Crystal record: SrAl2S2Se2 (Cccm)

SrAl2S2Se2 was built from BaAl2S2Se2 (Cccm; itself a constructed crystal) by replacing Ba by Sr.

How was it computed?
r2SCAN: meta-GGA DFT (VASP), gave the structure
HSE06: hybrid DFT (VASP), at the r2SCAN geometry
PBEsol: plane-wave DFT (GPAW), relaxed for itself

Computing times, on virtual CPUs of a shared AMD EPYC server
Method | k-points | One run
r2SCAN (VASP) | 5×5×2 | not given
PBEsol (GPAW) | 5×5×2 | 4.1 min on 2 CPUs
mBJ (VASP) | 5×5×2 | not given
LMBJ (VASP) | 5×5×2 | not given
HSE06 (VASP) | 3×3×1 | not given
One run is the wall time to compute the 14-atom cell from scratch, at fixed geometry with those k-points, plus any analysis of its bands, orbitals and charges, which differs between methods.

The formation energy's elemental references include the S8 molecule.

Where are the atoms?
The crystal is orthorhombic (Cccm). Its primitive cell in POSCAR format:
SrAl2S2Se2
1.0
3.0436 -5.378 0
3.0436 5.378 0
0 0 10.8856
Al S Se Sr
4 4 4 2
Direct
0.7466 0.269 0
0.2534 0.731 0
0.269 0.7466 0.5
0.731 0.2534 0.5
0.1398 0.3219 0
0.8602 0.6781 0
0.3219 0.1398 0.5
0.6781 0.8602 0.5
0 0.5 0.3339
0 0.5 0.6661
0.5 0 0.1661
0.5 0 0.8339
0 0 0.25
0 0 0.75

What is known of its stability?
At 0 K, PBEsol finds no imaginary vibration at the zone centre.

What does the calculation predict?
Property | r2SCAN | HSE06 | PBEsol
Band gap (eV) | 3.96 | 4.41 | 3.30
Formation energy (eV/atom) | −1.588 | n/a | −1.362
Volume per atom (Å³) | 25.45 | n/a | 24.52
Bulk modulus (GPa) | 37 | n/a | 38
Harmonic-mean electron mass (m_e) | 0.669 | n/a | 0.247
Harmonic-mean hole mass (m_e) | 0.79 | n/a | 0.74

In r2SCAN the gap is indirect; the valence edge is mainly Se p and S p.